Relaxed surfaces of Co3P (P4/nmm)

Miller indices refer to the conventional cell with roughly a = 3.6 Å, c = 27.4 Å. A slab's termination, or an adsorbate's site, needn't be the most stable one. Unless it was free, the lattice is the bulk crystal's, which may come from another functional.

A (001) slab (24 Co and 8 P atoms, net moment 17.8 μB), relaxed in r2SCAN with the first 20 atoms held:
32
Lattice="3.6035 0 0 0 3.6035 0 0 0 39.927" pbc="T T F"
P 2.703 2.703 12.073
Co 2.703 0.901 13.352
Co 0.901 2.703 13.352
P 0.901 0.901 14.627
Co 2.703 0.901 15.906
Co 0.901 2.703 15.906
P 2.703 2.703 17.185
Co 2.703 0.901 18.46
Co 0.901 2.703 18.46
P 0.901 0.901 19.739
Co 2.703 0.901 21.018
Co 0.901 2.703 21.018
P 2.703 2.703 22.286
Co 2.703 0.901 23.581
Co 0.901 2.703 23.581
P 0.901 0.901 24.802
Co 2.703 0.901 26.213
Co 0.901 2.703 26.213
Co 2.703 2.703 27.825
Co 0.901 0.901 27.891
P 2.703 2.703 7.069
Co 2.703 0.901 8.22
Co 0.901 2.703 8.22
P 0.901 0.901 9.524
Co 2.703 0.901 10.794
Co 0.901 2.703 10.794
Co 2.703 0.901 29.573
Co 0.901 2.703 29.573
Co 0.901 0.901 31.272
Co 2.703 2.703 31.268
Co 2.703 0.901 32.921
Co 0.901 2.703 32.921

A (100) slab (72 Co and 24 P atoms, net moment 49.5 μB), relaxed in r2SCAN:
96
Lattice="3.6035 0 0 0 27.318 0 0 0 23.0289" pbc="T T F"
P 2.703 1.259 6.97
Co 0.901 2.563 6.981
Co 0.901 5.117 7.001
P 2.703 6.388 6.96
Co 0.901 7.696 6.984
P 2.703 18.433 6.972
Co 0.901 19.681 7.027
Co 0.901 22.181 7.032
P 2.703 23.501 7.013
Co 0.901 27.291 6.994
Co 0.901 10.324 7.084
Co 2.703 15.318 7.148
Co 0.901 17.023 7.081
Co 0.901 24.757 7.059
Co 2.703 11.983 7.187
Co 0.901 13.659 7.156
Co 2.703 2.54 8.75
P 0.901 3.829 8.793
Co 2.703 5.1 8.751
Co 2.703 7.655 8.768
P 0.901 8.858 8.806
Co 2.703 10.281 8.817
Co 2.703 17.061 8.806
Co 2.703 19.669 8.792
Co 2.703 22.22 8.807
Co 2.703 24.759 8.82
Co 2.703 27.299 8.771
Co 0.901 11.987 8.873
Co 2.703 13.672 8.893
Co 0.901 15.404 8.871
P 0.901 20.952 8.857
P 0.901 26.009 8.859
P 2.703 1.272 10.583
Co 0.901 2.548 10.575
Co 0.901 5.099 10.578
P 2.703 6.358 10.579
Co 0.901 7.644 10.592
Co 0.901 10.259 10.606
Co 2.703 11.885 10.626
Co 0.901 13.667 10.642
Co 2.703 15.385 10.644
Co 0.901 17.057 10.625
P 2.703 18.457 10.618
Co 0.901 19.669 10.63
Co 0.901 22.219 10.639
P 2.703 23.491 10.638
Co 0.901 24.76 10.649
Co 0.901 27.315 10.611
Co 2.703 0.003 12.418
Co 2.703 2.558 12.38
P 0.901 3.827 12.391
Co 2.703 5.099 12.39
Co 2.703 7.649 12.399
P 0.901 8.861 12.411
Co 2.703 10.261 12.403
Co 0.901 11.933 12.385
Co 2.703 13.651 12.386
Co 0.901 15.433 12.403
Co 2.703 17.059 12.423
Co 2.703 19.674 12.436
P 0.901 20.96 12.45
P 0.901 26.046 12.445
Co 2.703 22.219 12.451
Co 2.703 24.77 12.454
Co 0.901 13.646 14.136
P 2.703 1.309 14.17
Co 0.901 2.559 14.209
Co 0.901 5.098 14.222
P 2.703 6.366 14.172
Co 0.901 7.649 14.237
Co 0.901 10.257 14.223
Co 2.703 11.914 14.157
Co 2.703 15.331 14.156
Co 0.901 17.037 14.212
P 2.703 18.46 14.223
P 2.703 23.489 14.236
Co 0.901 0.019 14.258
Co 0.901 19.663 14.261
Co 0.901 22.218 14.278
Co 0.901 24.778 14.279
Co 0.901 15.335 15.841
Co 2.703 10.295 15.948
Co 0.901 12 15.881
Co 2.703 13.659 15.873
Co 2.703 16.994 15.945
Co 2.703 0.027 16.034
Co 2.703 2.561 15.97
P 0.901 3.817 16.016
Co 2.703 5.137 15.997
Co 2.703 7.637 16.002
Co 2.703 19.622 16.045
Co 2.703 22.201 16.028
Co 2.703 24.755 16.048
P 0.901 8.885 16.057
P 0.901 20.93 16.068
P 0.901 26.059 16.058

A (101) slab (72 Co and 24 P atoms, net moment 45.7 μB), relaxed in r2SCAN:
96
Lattice="3.6035 0 0 0 27.5547 0 0 0 24.959" pbc="T T F"
Co 0.901 19.261 7.053
P 2.703 20.503 7.138
Co 0.901 21.793 7.343
Co 2.703 9.84 7.608
Co 0.901 24.204 7.674
P 2.703 25.494 7.813
Co 0.901 11.354 8.005
Co 0.901 26.785 8.009
Co 2.703 12.962 8.201
Co 0.901 1.66 8.343
Co 0.901 14.58 8.397
P 2.703 2.951 8.486
Co 2.703 16.272 8.582
P 0.901 17.698 8.581
Co 0.901 4.242 8.68
Co 2.703 18.899 8.727
Co 0.901 6.68 8.998
P 2.703 7.944 9.11
Co 2.703 21.45 9.107
Co 0.901 9.32 9.242
P 0.901 22.713 9.338
Co 2.703 23.985 9.431
Co 2.703 11.045 9.67
Co 2.703 26.501 9.769
Co 0.901 12.735 9.945
P 0.901 0.197 10.004
Co 2.703 1.463 10.106
Co 2.703 14.432 10.127
Co 0.901 16.085 10.262
Co 2.703 3.98 10.435
Co 0.901 18.662 10.552
P 0.901 5.223 10.668
P 2.703 19.94 10.72
Co 2.703 6.498 10.765
Co 0.901 21.198 10.913
Co 2.703 9.063 11.087
Co 0.901 10.666 11.338
Co 0.901 23.739 11.253
P 2.703 25.001 11.406
Co 2.703 12.488 11.644
Co 0.901 26.256 11.587
Co 0.901 1.232 11.922
Co 0.901 14.215 11.878
P 2.703 2.491 12.08
Co 2.703 15.871 12.052
P 0.901 17.248 12.237
Co 0.901 3.75 12.264
Co 2.703 18.45 12.367
Co 0.901 6.277 12.592
P 2.703 7.479 12.722
Co 2.703 20.977 12.695
Co 0.901 8.856 12.907
P 0.901 22.236 12.879
Co 2.703 23.495 13.037
Co 2.703 10.512 13.082
Co 0.901 12.239 13.315
Co 2.703 26.026 13.372
Co 2.703 14.061 13.621
P 0.901 27.281 13.553
Co 2.703 0.988 13.706
Co 0.901 15.664 13.872
Co 2.703 3.529 14.046
P 0.901 4.787 14.239
Co 0.901 18.229 14.194
P 2.703 19.504 14.291
Co 2.703 6.065 14.407
Co 0.901 20.747 14.524
Co 2.703 8.642 14.697
Co 0.901 10.295 14.832
Co 0.901 23.264 14.853
Co 2.703 11.992 15.014
P 2.703 24.53 14.955
Co 0.901 25.78 15.19
Co 0.901 13.682 15.289
Co 0.901 0.742 15.528
P 2.703 2.014 15.621
Co 2.703 15.407 15.717
P 0.901 16.783 15.849
Co 0.901 3.277 15.852
Co 2.703 18.047 15.961
Co 0.901 5.828 16.233
Co 2.703 20.485 16.279
P 2.703 7.029 16.378
Co 0.901 8.455 16.377
P 0.901 21.776 16.473
Co 2.703 10.147 16.562
Co 2.703 23.067 16.616
Co 0.901 11.765 16.758
Co 2.703 13.373 16.954
Co 2.703 25.496 16.95
P 0.901 26.788 17.146
Co 2.703 0.523 17.285
Co 0.901 14.887 17.351
Co 2.703 2.934 17.616
P 0.901 4.224 17.821
Co 2.703 5.466 17.906

A (102) slab (72 Co and 24 P atoms, net moment 52.8 μB), relaxed in r2SCAN:
96
Lattice="3.6035 0 0 0 28.2527 0 0 0 25.339" pbc="T T F"
Co 2.703 21.39 7.068
P 0.901 22.612 7.317
Co 2.703 9.061 7.516
Co 2.703 23.827 7.691
Co 0.901 10.509 8.097
Co 0.901 18.384 8.139
Co 2.703 26.142 8.293
P 2.703 19.619 8.411
Co 2.703 12.066 8.505
Co 0.901 5.801 8.582
P 0.901 27.409 8.594
Co 0.901 20.831 8.675
P 2.703 7 8.781
Co 2.703 0.382 8.943
Co 0.901 13.634 8.908
Co 0.901 8.349 9.076
Co 2.703 15.259 9.294
Co 0.901 23.284 9.404
P 0.901 16.615 9.497
Co 2.703 2.804 9.647
Co 2.703 9.974 9.718
Co 2.703 17.822 9.757
P 2.703 24.491 9.792
P 0.901 4.066 9.92
Co 0.901 25.741 10.027
Co 2.703 5.284 10.199
Co 0.901 11.608 10.21
Co 2.703 20.326 10.461
Co 2.703 13.264 10.612
Co 0.901 28.204 10.663
P 0.901 21.56 10.799
Co 2.703 7.81 10.874
Co 0.901 14.862 10.971
P 2.703 1.171 11.081
Co 2.703 22.785 11.152
Co 0.901 9.374 11.324
Co 0.901 2.404 11.362
Co 0.901 17.388 11.549
Co 2.703 25.268 11.809
Co 2.703 11.141 11.86
P 2.703 18.635 11.878
Co 0.901 4.844 11.99
P 0.901 26.507 12.107
Co 0.901 19.863 12.209
P 2.703 6.019 12.27
Co 0.901 12.815 12.317
Co 2.703 27.733 12.45
Co 0.901 7.369 12.637
Co 2.703 14.449 12.702
Co 0.901 22.338 12.889
Co 2.703 9.003 13.022
Co 2.703 1.955 13.13
P 0.901 15.799 13.069
P 2.703 23.564 13.232
Co 2.703 16.974 13.349
P 0.901 3.184 13.461
Co 0.901 10.677 13.479
Co 0.901 24.803 13.53
Co 2.703 4.43 13.79
Co 2.703 12.444 14.015
Co 2.703 19.414 13.977
Co 0.901 27.285 14.187
P 0.901 20.647 14.258
Co 2.703 6.956 14.368
P 2.703 0.258 14.54
Co 0.901 14.008 14.465
Co 0.901 8.554 14.727
Co 2.703 21.866 14.676
Co 0.901 1.492 14.878
Co 2.703 10.21 15.129
Co 0.901 16.534 15.14
Co 2.703 24.33 15.312
P 2.703 17.752 15.419
P 0.901 25.58 15.547
Co 0.901 3.996 15.582
Co 0.901 11.844 15.621
Co 0.901 19.014 15.692
P 2.703 5.203 15.842
Co 2.703 26.787 15.936
Co 0.901 6.559 16.045
Co 2.703 13.469 16.263
Co 2.703 8.184 16.431
Co 0.901 21.436 16.396
P 0.901 14.819 16.558
Co 2.703 0.987 16.665
P 2.703 22.662 16.745
Co 0.901 9.752 16.834
Co 2.703 16.017 16.757
P 0.901 2.199 16.928
Co 0.901 23.929 17.046
Co 2.703 3.434 17.2
Co 2.703 11.309 17.242
Co 0.901 26.244 17.648
Co 0.901 12.757 17.823
P 2.703 27.459 18.022
Co 0.901 0.428 18.271
